Relaxed structures from a DFT study of Cu on Ga's site at the Ga core of the 30° Shockley partial in GaAs (F-43m)

They can include metastable forms and reference structures, such as a clean host or a free molecule. Learned potentials proposed many of the starting structures, and made any amorphous part.

The defect in the dipole's cell (As288CuGa287, charge +3, net moment 1 μB), relaxed in r2SCAN:
576
Lattice="21.4436 -19.6645 0.9696 20.3312 19.6645 -0.8532 0 0 16.0337" pbc="T T T"
As 12.493 9.397 -0.352
Ga 28.727 10.219 -0.277
As 17.195 6.137 -0.177
Ga 26.448 6.96 -0.174
As 19.483 9.405 -0.168
As 26.424 9.403 -0.198
Ga 14.823 10.217 -0.24
Ga 21.798 10.218 -0.157
As 14.843 12.684 -0.226
Ga 17.172 13.503 -0.155
Ga 24.108 13.485 -0.157
Ga 17.262 3.686 -0.103
Ga 24.209 3.683 -0.058
As 24.151 6.132 -0.13
Ga 19.511 6.951 -0.141
As 21.798 12.671 -0.136
As 24.13 15.937 -0.093
As 17.226 15.964 -0.079
Ga 19.564 16.789 -0.052
As 21.915 2.858 -0.044
As 12.974 -0.456 0.148
As 19.746 -0.408 0.088
As 26.715 -0.421 0.123
Ga 15.22 0.415 0.067
Ga 22.049 0.408 0.083
Ga 28.984 0.462 0.129
As 17.571 -3.676 0.22
As 24.548 -3.686 0.24
Ga 19.876 -2.86 0.195
Ga 12.991 -2.915 0.29
Ga 26.865 -2.878 0.289
As 29.284 -6.966 0.422
As 31.625 -3.646 0.441
Ga 10.731 -6.3 0.468
Ga 31.61 -6.132 0.518
As 10.759 -3.893 0.473
As 8.396 -7.012 0.595
Ga 6.096 -2.9 0.71
Ga 33.979 -2.886 0.763
As 6.132 -0.428 0.845
Ga 3.893 0.443 0.943
As 34.31 -0.466 1.074
As 41.183 -0.412 1.059
Ga 38.882 0.414 1.149
As 4.22 2.882 1.189
Ga 6.583 3.679 1.261
As 6.637 6.136 1.37
Ga 34.592 3.768 1.518
As 34.555 6.209 1.53
Ga 32.308 0.646 1.635
Ga 8.982 6.913 1.564
Ga 11.325 10.23 1.628
As 11.43 2.805 1.686
As 32.261 3.037 1.702
As 13.691 6.127 1.729
Ga 29.909 7.006 1.718
As 29.899 9.44 1.714
As 9.578 -0.62 1.76
Ga 13.746 3.67 1.807
As 27.62 6.158 1.825
Ga 16.015 6.947 1.81
As 15.997 9.407 1.777
As 22.957 9.399 1.846
Ga 18.319 10.223 1.831
Ga 25.264 10.214 1.814
As 18.33 12.683 1.849
As 25.259 12.662 1.83
As 18.438 2.862 1.927
Ga 20.745 3.681 1.946
Ga 27.651 3.715 1.894
As 20.679 6.132 1.874
Ga 22.986 6.949 1.871
Ga 20.652 13.497 1.875
As 20.697 15.953 1.944
Ga 23.017 16.779 1.937
As 25.378 2.86 1.954
As 16.291 -0.411 2.126
As 23.233 -0.417 2.1
Ga 11.765 0.393 2.079
Ga 18.59 0.414 2.091
Ga 25.524 0.412 2.096
As 18.73 -16.781 2.194
Ga 21.043 -15.95 2.154
As 21.114 -13.495 2.242
As 21.052 -3.679 2.209
Ga 16.418 -2.862 2.225
Ga 23.362 -2.87 2.223
As 30.199 -0.4 2.161
Ga 23.435 -12.682 2.257
Ga 16.527 -12.643 2.301
As 16.514 -10.199 2.33
As 23.455 -10.224 2.293
Ga 18.826 -9.391 2.289
Ga 25.78 -9.42 2.342
As 25.773 -6.957 2.324
As 18.798 -6.941 2.278
Ga 21.11 -6.132 2.268
As 14.123 -3.698 2.309
As 28.067 -3.683 2.325
Ga 28.099 -6.153 2.4
Ga 14.163 -6.149 2.352
Ga 9.554 -3.007 2.403
Ga 30.397 -2.872 2.39
As 30.448 -10.275 2.496
Ga 11.881 -9.425 2.468
As 11.866 -6.987 2.494
As 32.788 -6.955 2.553
Ga 7.232 -6.199 2.611
Ga 35.12 -6.14 2.734
As 7.248 -3.756 2.66
Ga 7.483 0.411 2.738
As 35.16 -3.674 2.795
Ga 37.503 -2.805 2.875
As 2.819 -0.422 2.949
As 37.571 -0.339 3.05
Ga 0.536 0.426 2.992
Cu 35.34 0.495 3.038
As 7.796 2.822 3.255
As 35.656 2.826 3.466
Ga 10.172 3.577 3.612
As 10.165 6.062 3.6
Ga 33.4 7.005 3.553
Ga 31.063 3.787 3.728
As 31.084 6.215 3.699
Ga 12.493 6.919 3.707
As 12.494 9.396 3.657
Ga 28.734 10.238 3.729
As 17.19 6.131 3.832
Ga 26.453 6.967 3.831
As 19.485 9.406 3.839
As 26.43 9.412 3.809
Ga 14.822 10.218 3.766
As 14.841 12.687 3.773
Ga 17.166 13.512 3.843
Ga 24.124 13.495 3.85
As 14.932 2.854 3.855
As 28.816 2.897 3.902
Ga 17.255 3.676 3.909
Ga 24.213 3.687 3.947
As 24.156 6.136 3.878
Ga 19.508 6.949 3.868
Ga 21.801 10.221 3.851
As 21.809 12.678 3.87
As 17.212 15.979 3.901
As 24.172 15.952 3.913
As 21.921 2.86 3.963
Ga 19.547 16.791 3.952
As 22.187 -16.78 4.147
As 19.781 -0.412 4.092
As 26.696 -0.424 4.123
Ga 15.066 0.411 4.098
Ga 22.072 0.411 4.089
Ga 28.96 0.464 4.106
Ga 24.516 -15.954 4.168
Ga 17.572 -15.922 4.207
As 17.586 -3.683 4.227
As 24.543 -3.687 4.248
Ga 19.888 -2.864 4.204
As 12.74 -0.434 4.201
As 17.658 -13.47 4.289
As 24.587 -13.499 4.263
Ga 19.971 -12.663 4.255
Ga 26.919 -12.696 4.333
As 19.978 -10.209 4.291
Ga 15.359 -9.4 4.347
Ga 22.295 -9.402 4.293
As 15.334 -6.954 4.341
As 22.275 -6.947 4.282
Ga 17.64 -6.134 4.284
Ga 24.595 -6.145 4.313
Ga 12.945 -2.88 4.301
Ga 26.86 -2.88 4.294
As 13.055 -10.229 4.434
As 26.949 -10.233 4.359
As 29.29 -6.956 4.43
As 31.641 -3.622 4.447
Ga 29.282 -9.432 4.472
Ga 10.672 -6.131 4.485
Ga 31.617 -6.113 4.523
As 10.639 -3.656 4.496
As 8.385 -6.984 4.604
Ga 6.164 -2.904 4.713
Ga 33.991 -2.814 4.796
As 6.402 -0.44 4.808
Ga 4.074 0.416 4.92
As 34.25 -0.347 4.999
Ga 38.811 0.431 5.048
As 41.111 -0.41 5.066
As 4.247 2.871 5.188
Ga 6.598 3.67 5.255
Ga 34.579 3.805 5.432
As 6.647 6.131 5.367
As 34.545 6.233 5.544
Ga 8.988 6.915 5.565
Ga 11.327 10.233 5.634
Ga 32.234 0.635 5.704
As 11.39 2.782 5.717
As 32.258 3.034 5.717
As 13.68 6.11 5.742
Ga 29.908 7.008 5.713
As 29.898 9.441 5.715
Ga 13.727 3.646 5.825
As 27.62 6.159 5.832
Ga 16.008 6.938 5.818
As 15.994 9.401 5.782
Ga 18.316 10.223 5.835
Ga 25.263 10.21 5.822
As 18.329 12.686 5.848
As 25.254 12.656 5.844
As 18.443 2.862 5.932
Ga 27.647 3.716 5.898
As 20.68 6.132 5.881
Ga 22.987 6.948 5.878
As 22.956 9.397 5.854
Ga 20.652 13.499 5.877
As 20.7 15.956 5.939
Ga 23.021 16.787 5.93
As 25.375 2.861 5.963
Ga 20.748 3.681 5.951
As 16.312 -0.417 6.075
As 23.231 -0.416 6.117
Ga 18.603 0.413 6.066
Ga 25.522 0.413 6.107
As 18.727 -16.778 6.177
Ga 21.041 -15.947 6.159
As 21.111 -13.492 6.249
As 21.052 -3.678 6.223
Ga 16.418 -2.867 6.219
Ga 23.362 -2.869 6.234
As 30.129 -0.407 6.157
Ga 23.431 -12.676 6.266
Ga 16.525 -12.638 6.307
As 16.514 -10.195 6.346
As 23.454 -10.22 6.301
Ga 18.827 -9.389 6.301
As 25.772 -6.958 6.333
As 18.797 -6.939 6.293
Ga 14.167 -6.152 6.345
Ga 21.11 -6.132 6.281
As 14.125 -3.702 6.287
As 28.062 -3.687 6.333
Ga 11.632 0.383 6.276
Ga 11.881 -9.428 6.437
Ga 25.779 -9.418 6.352
As 11.868 -6.992 6.434
Ga 28.097 -6.155 6.408
Ga 30.388 -2.874 6.387
As 30.45 -10.272 6.5
As 32.789 -6.951 6.558
Ga 7.227 -6.211 6.634
Ga 9.524 -3.006 6.621
Ga 35.125 -6.151 6.736
As 7.224 -3.773 6.708
As 35.172 -3.678 6.794
Ga 37.524 -2.869 6.893
As 2.837 -0.411 6.89
Ga 0.54 0.43 6.946
Ga 7.349 0.431 6.935
As 37.687 -0.403 7.078
Ga 35.416 0.482 7.064
As 9.517 -0.615 7.25
As 7.76 2.849 7.282
As 35.625 2.917 7.43
Ga 10.15 3.595 7.633
As 10.156 6.074 7.611
Ga 33.389 7.039 7.562
Ga 31.049 3.819 7.714
As 31.077 6.241 7.708
Ga 12.489 6.922 7.716
As 12.494 9.397 7.663
Ga 28.727 10.219 7.738
As 17.196 6.136 7.838
Ga 26.449 6.96 7.84
As 19.483 9.407 7.845
As 26.425 9.402 7.819
Ga 14.824 10.216 7.773
As 14.846 12.685 7.78
As 14.953 2.852 7.862
As 28.813 2.906 7.91
Ga 17.263 3.685 7.913
As 24.152 6.132 7.887
Ga 19.511 6.952 7.874
Ga 21.798 10.218 7.858
As 21.798 12.672 7.877
Ga 17.177 13.498 7.856
Ga 24.109 13.485 7.858
As 24.13 15.937 7.921
As 17.233 15.96 7.922
As 21.915 2.858 7.973
Ga 24.209 3.683 7.957
Ga 19.57 16.787 7.961
As 22.19 -16.78 8.147
As 19.746 -0.408 8.106
As 26.692 -0.423 8.139
Ga 15.221 0.414 8.084
Ga 22.049 0.408 8.101
Ga 28.947 0.472 8.121
Ga 24.524 -15.957 8.167
Ga 17.614 -15.939 8.2
As 17.572 -3.675 8.238
Ga 19.877 -2.859 8.213
As 12.974 -0.456 8.165
As 17.653 -13.486 8.293
As 24.59 -13.502 8.263
Ga 19.967 -12.669 8.262
Ga 26.925 -12.706 8.336
As 19.978 -10.215 8.299
Ga 22.295 -9.405 8.303
As 22.277 -6.949 8.291
Ga 17.63 -6.126 8.295
Ga 24.596 -6.145 8.322
As 24.545 -3.687 8.258
Ga 12.991 -2.915 8.307
Ga 26.862 -2.881 8.304
As 13.035 -10.188 8.446
As 26.951 -10.24 8.366
Ga 15.35 -9.388 8.357
As 29.29 -6.959 8.438
As 15.321 -6.942 8.353
Ga 29.283 -9.437 8.48
Ga 10.731 -6.299 8.485
Ga 31.618 -6.121 8.532
As 10.759 -3.893 8.49
As 31.637 -3.626 8.452
As 8.396 -7.012 8.612
Ga 6.096 -2.9 8.725
Ga 34 -2.886 8.798
As 6.13 -0.428 8.86
Ga 3.891 0.443 8.956
As 34.261 -0.407 9.078
As 41.171 -0.411 9.072
Ga 38.876 0.433 9.103
As 4.22 2.882 9.205
Ga 6.584 3.679 9.278
As 6.637 6.136 9.387
Ga 34.555 3.804 9.465
As 34.545 6.228 9.538
Ga 32.216 0.672 9.649
Ga 8.983 6.912 9.581
Ga 11.326 10.226 9.644
As 11.43 2.805 9.703
As 32.235 3.054 9.712
As 13.691 6.125 9.745
Ga 29.905 7.01 9.732
As 29.898 9.443 9.731
As 9.577 -0.621 9.776
Ga 13.746 3.669 9.823
As 27.618 6.161 9.843
Ga 16.015 6.945 9.825
As 15.998 9.403 9.79
Ga 18.32 10.219 9.845
Ga 25.264 10.214 9.83
As 25.258 12.662 9.847
As 18.439 2.862 9.944
Ga 27.646 3.719 9.909
As 20.678 6.133 9.89
Ga 22.986 6.949 9.888
As 22.957 9.4 9.862
As 18.333 12.678 9.863
Ga 20.654 13.494 9.89
As 25.376 2.861 9.972
Ga 20.745 3.681 9.963
As 20.701 15.95 9.958
Ga 23.02 16.779 9.952
As 16.292 -0.411 10.143
As 23.231 -0.417 10.121
Ga 11.764 0.393 10.096
Ga 18.591 0.415 10.109
Ga 25.52 0.414 10.119
As 18.732 -16.777 10.19
Ga 21.053 -15.949 10.167
As 21.052 -3.679 10.226
Ga 16.417 -2.862 10.243
Ga 23.361 -2.87 10.241
As 30.148 -0.41 10.164
As 21.112 -13.495 10.256
Ga 23.435 -12.683 10.273
Ga 16.528 -12.643 10.311
As 16.513 -10.2 10.346
As 23.455 -10.225 10.309
Ga 18.826 -9.391 10.306
As 25.773 -6.958 10.34
As 18.798 -6.942 10.295
Ga 21.11 -6.132 10.286
As 14.123 -3.697 10.327
As 28.067 -3.685 10.342
Ga 25.78 -9.421 10.359
Ga 28.1 -6.155 10.417
Ga 14.163 -6.148 10.37
Ga 9.554 -3.008 10.42
Ga 30.398 -2.882 10.403
As 30.448 -10.275 10.512
Ga 11.88 -9.422 10.487
As 11.866 -6.986 10.513
As 32.789 -6.957 10.568
Ga 7.232 -6.199 10.628
Ga 35.128 -6.169 10.748
As 7.247 -3.756 10.677
As 35.176 -3.698 10.808
Ga 7.482 0.411 10.753
Ga 37.528 -2.885 10.903
As 2.818 -0.422 10.962
Ga 0.536 0.428 11.002
As 37.708 -0.417 11.095
Ga 35.453 0.488 11.123
As 7.796 2.821 11.272
As 35.627 2.924 11.446
Ga 10.171 3.576 11.628
As 10.164 6.06 11.617
Ga 33.397 7.006 11.573
Ga 31.044 3.804 11.745
As 31.08 6.226 11.719
Ga 12.492 6.916 11.724
As 12.494 9.391 11.673
Ga 28.732 10.239 11.747
As 17.189 6.131 11.849
As 26.43 9.413 11.828
Ga 14.824 10.207 11.782
As 14.846 12.672 11.791
As 14.932 2.854 11.872
As 28.809 2.899 11.922
Ga 17.255 3.676 11.926
As 24.155 6.137 11.896
Ga 19.507 6.949 11.885
Ga 26.452 6.968 11.851
As 19.484 9.405 11.857
Ga 21.8 10.22 11.868
As 21.808 12.677 11.887
Ga 17.175 13.489 11.867
Ga 24.123 13.495 11.867
As 17.226 15.949 11.935
As 24.172 15.952 11.93
As 21.921 2.861 11.981
Ga 24.214 3.688 11.967
Ga 19.559 16.779 11.973
As 19.781 -0.412 12.11
As 26.697 -0.425 12.147
Ga 15.065 0.411 12.115
Ga 22.072 0.412 12.11
Ga 28.959 0.467 12.138
As 22.186 -16.78 12.163
Ga 24.519 -15.954 12.185
Ga 17.617 -15.933 12.217
As 17.586 -3.683 12.244
Ga 19.887 -2.863 12.221
As 12.739 -0.434 12.218
As 17.652 -13.482 12.302
As 24.586 -13.5 12.28
Ga 19.969 -12.668 12.271
As 19.975 -10.214 12.307
Ga 22.293 -9.405 12.31
As 22.274 -6.949 12.298
Ga 17.639 -6.134 12.302
Ga 24.594 -6.146 12.329
As 24.544 -3.687 12.265
Ga 12.944 -2.88 12.318
Ga 26.861 -2.882 12.313
Ga 26.919 -12.696 12.35
As 26.949 -10.234 12.376
Ga 15.36 -9.401 12.365
As 15.334 -6.956 12.358
As 29.29 -6.958 12.447
As 13.055 -10.23 12.453
Ga 29.282 -9.435 12.49
Ga 10.672 -6.132 12.504
Ga 31.62 -6.125 12.543
As 10.638 -3.656 12.513
As 31.64 -3.63 12.466
As 8.384 -6.984 12.621
Ga 6.164 -2.904 12.73
Ga 34.006 -2.896 12.813
As 6.402 -0.441 12.823
Ga 4.074 0.416 12.936
As 34.28 -0.422 13.095
As 41.14 -0.42 13.089
Ga 38.864 0.432 13.135
As 4.246 2.87 13.205
Ga 6.597 3.669 13.272
As 6.646 6.129 13.384
Ga 34.559 3.798 13.503
As 34.548 6.223 13.559
Ga 8.987 6.912 13.581
Ga 32.241 0.656 13.709
As 11.39 2.782 13.734
As 32.243 3.043 13.734
Ga 29.906 7.01 13.739
As 29.898 9.442 13.733
Ga 11.326 10.227 13.651
Ga 13.726 3.646 13.841
As 13.679 6.109 13.759
Ga 16.007 6.938 13.836
As 15.993 9.399 13.802
Ga 25.261 10.211 13.84
As 18.442 2.862 13.95
Ga 27.65 3.715 13.927
As 20.679 6.133 13.899
As 27.619 6.158 13.851
Ga 22.986 6.948 13.896
As 22.955 9.398 13.871
Ga 18.317 10.218 13.856
As 18.331 12.678 13.875
As 25.252 12.656 13.862
Ga 20.653 13.495 13.897
Ga 23.022 16.785 13.95
As 25.377 2.861 13.983
Ga 20.747 3.682 13.969
As 20.702 15.951 13.963
As 16.311 -0.417 14.092
As 23.235 -0.416 14.136
Ga 18.602 0.414 14.083
Ga 25.529 0.413 14.134
As 18.728 -16.778 14.204
Ga 21.048 -15.946 14.179
As 21.053 -3.679 14.24
Ga 16.417 -2.867 14.236
As 30.156 -0.415 14.176
As 21.108 -13.493 14.267
Ga 23.43 -12.676 14.283
Ga 16.53 -12.646 14.329
As 23.453 -10.221 14.318
Ga 18.826 -9.392 14.318
As 25.772 -6.958 14.349
As 18.797 -6.941 14.309
Ga 21.11 -6.132 14.297
As 14.124 -3.703 14.304
As 28.064 -3.687 14.35
Ga 23.363 -2.869 14.251
Ga 11.632 0.383 14.292
As 16.514 -10.202 14.362
Ga 25.779 -9.419 14.369
Ga 14.167 -6.153 14.362
Ga 28.098 -6.157 14.426
Ga 30.395 -2.888 14.416
As 30.449 -10.276 14.518
Ga 11.882 -9.432 14.458
As 11.869 -6.995 14.452
As 32.788 -6.96 14.579
Ga 9.523 -3.006 14.638
Ga 7.226 -6.21 14.652
As 7.224 -3.772 14.725
Ga 35.129 -6.174 14.756
As 35.178 -3.711 14.819
Ga 37.529 -2.883 14.917
As 2.847 -0.413 14.909
Ga 0.554 0.428 14.975
Ga 7.347 0.431 14.952
As 37.722 -0.42 15.122
Ga 35.461 0.461 15.168
As 9.517 -0.614 15.267
As 7.759 2.848 15.299
As 35.632 2.904 15.471
As 10.156 6.074 15.628
Ga 33.395 7.023 15.59
Ga 10.15 3.595 15.65
As 31.08 6.234 15.727
Ga 12.489 6.922 15.733
Ga 31.059 3.812 15.767
As 14.953 2.852 15.879
As 28.822 2.897 15.932
As 22.189 -16.78 16.168
Ga 24.523 -15.958 16.185
Ga 17.617 -15.947 16.239
As 17.654 -13.491 16.316
As 24.588 -13.503 16.28
Ga 19.967 -12.67 16.283
As 19.977 -10.216 16.316
Ga 22.295 -9.405 16.321
As 22.278 -6.949 16.307
Ga 17.63 -6.128 16.311
Ga 24.597 -6.144 16.339
Ga 26.923 -12.708 16.352
As 26.948 -10.243 16.383
Ga 15.351 -9.392 16.374
As 15.321 -6.945 16.368
As 13.039 -10.2 16.465
Ga 29.279 -9.442 16.497
